Relaxed surfaces of LiMgNiZn3 (P63mc)

Miller indices refer to the conventional cell with roughly a = 5.1 Å, c = 8.1 Å. A slab's termination, or an adsorbate's site, needn't be the most stable one. Unless it was free, the lattice is the bulk crystal's, which may come from another functional.

A (10-10) slab (4 Li, 4 Mg, 4 Ni and 12 Zn atoms), relaxed in RPBE:
24
Lattice="5.1598 0 0 0 8.2168 0 0 0 21.7763" pbc="T T F"
Zn 2.58 6.127 7.143
Li 0 4.561 7.285
Mg 0 7.814 7.398
Zn 1.271 2.099 7.774
Zn 3.889 2.099 7.774
Ni 2.58 8.209 8.541
Ni 2.58 4.091 8.649
Zn 1.293 6.161 9.451
Zn 3.866 6.161 9.451
Zn 2.58 2.014 10.067
Mg 0 3.655 10.125
Li 0 0.417 10.244
Li 2.58 4.525 11.533
Zn 0 6.123 11.709
Mg 2.58 7.763 11.651
Zn 1.287 2.052 12.326
Zn 3.873 2.052 12.326
Ni 0 8.2 13.127
Ni 0 4.101 13.235
Zn 1.309 6.208 14.002
Zn 3.851 6.208 14.002
Mg 2.58 3.706 14.378
Li 2.58 0.452 14.491
Zn 0 2.018 14.633

A (10-10) slab with H added as an adsorbate (1 H, 4 Li, 4 Mg, 4 Ni and 12 Zn atoms), relaxed in RPBE with the first 12 atoms held:
25
Lattice="5.1598 0 0 0 8.2168 0 0 0 21.7763" pbc="T T F"
Zn 2.58 6.127 5.893
Li 0 4.561 6.035
Mg 0 7.814 6.148
Zn 1.271 2.099 6.524
Zn 3.889 2.099 6.524
Ni 2.58 8.209 7.291
Ni 2.58 4.091 7.399
Zn 1.293 6.161 8.201
Zn 3.866 6.161 8.201
Zn 2.58 2.014 8.817
Mg 0 3.655 8.875
Li 0 0.417 8.994
Li 2.576 4.523 10.264
Mg 2.579 7.747 10.394
Zn 0 6.15 10.451
Zn 3.885 2.06 11.043
Zn 1.298 2.037 11.069
Ni 0.008 4.083 11.975
Ni 5.158 8.183 12.028
Zn 1.348 6.143 12.694
Zn 3.851 6.128 12.715
Mg 2.58 3.658 13.129
Li 2.665 0.42 13.226
Zn 0.018 2.104 13.393
H 4.8 0.281 13.56

A (10-10) slab with H added as an adsorbate (1 H, 4 Li, 4 Mg, 4 Ni and 12 Zn atoms), relaxed in RPBE with the first 12 atoms held:
25
Lattice="5.1598 0 0 0 8.2168 0 0 0 21.7763" pbc="T T F"
Zn 2.58 6.127 5.893
Li 0 4.561 6.035
Mg 0 7.814 6.148
Zn 1.271 2.099 6.524
Zn 3.889 2.099 6.524
Ni 2.58 8.209 7.291
Ni 2.58 4.091 7.399
Zn 1.293 6.161 8.201
Zn 3.866 6.161 8.201
Zn 2.58 2.014 8.817
Mg 0 3.655 8.875
Li 0 0.417 8.994
Li 2.574 4.525 10.271
Zn 5.137 6.158 10.447
Mg 2.565 7.759 10.38
Zn 1.301 2.052 11.064
Zn 3.895 2.062 11.054
Ni 0.017 0.002 12.012
Ni 0.009 4.117 11.962
Zn 1.376 6.158 12.671
Zn 3.878 6.176 12.767
Mg 2.615 3.699 13.117
Li 2.644 0.457 13.215
Zn 0.083 2.123 13.397
H 4.497 7.942 13.412

A (10-10) slab with H added as an adsorbate (1 H, 4 Li, 4 Mg, 4 Ni and 12 Zn atoms), relaxed in RPBE with the first 12 atoms held:
25
Lattice="5.1598 0 0 0 8.2168 0 0 0 21.7763" pbc="T T F"
Zn 2.58 6.127 5.893
Li 0 4.561 6.035
Mg 0 7.814 6.148
Zn 1.271 2.099 6.524
Zn 3.889 2.099 6.524
Ni 2.58 8.209 7.291
Ni 2.58 4.091 7.399
Zn 1.293 6.161 8.201
Zn 3.866 6.161 8.201
Zn 2.58 2.014 8.817
Mg 0 3.655 8.875
Li 0 0.417 8.994
Li 2.57 4.52 10.331
Zn 5.151 6.127 10.448
Mg 2.569 7.764 10.456
Zn 1.262 2.063 10.996
Zn 3.871 2.039 11.149
Ni 5.12 4.091 11.942
Ni 5.144 8.184 11.865
Zn 1.291 6.169 12.755
Zn 3.835 6.184 12.751
Mg 2.589 3.646 13.196
Li 2.595 0.521 13.369
Zn 0.197 2.002 13.391
H 1.757 2.122 14.285
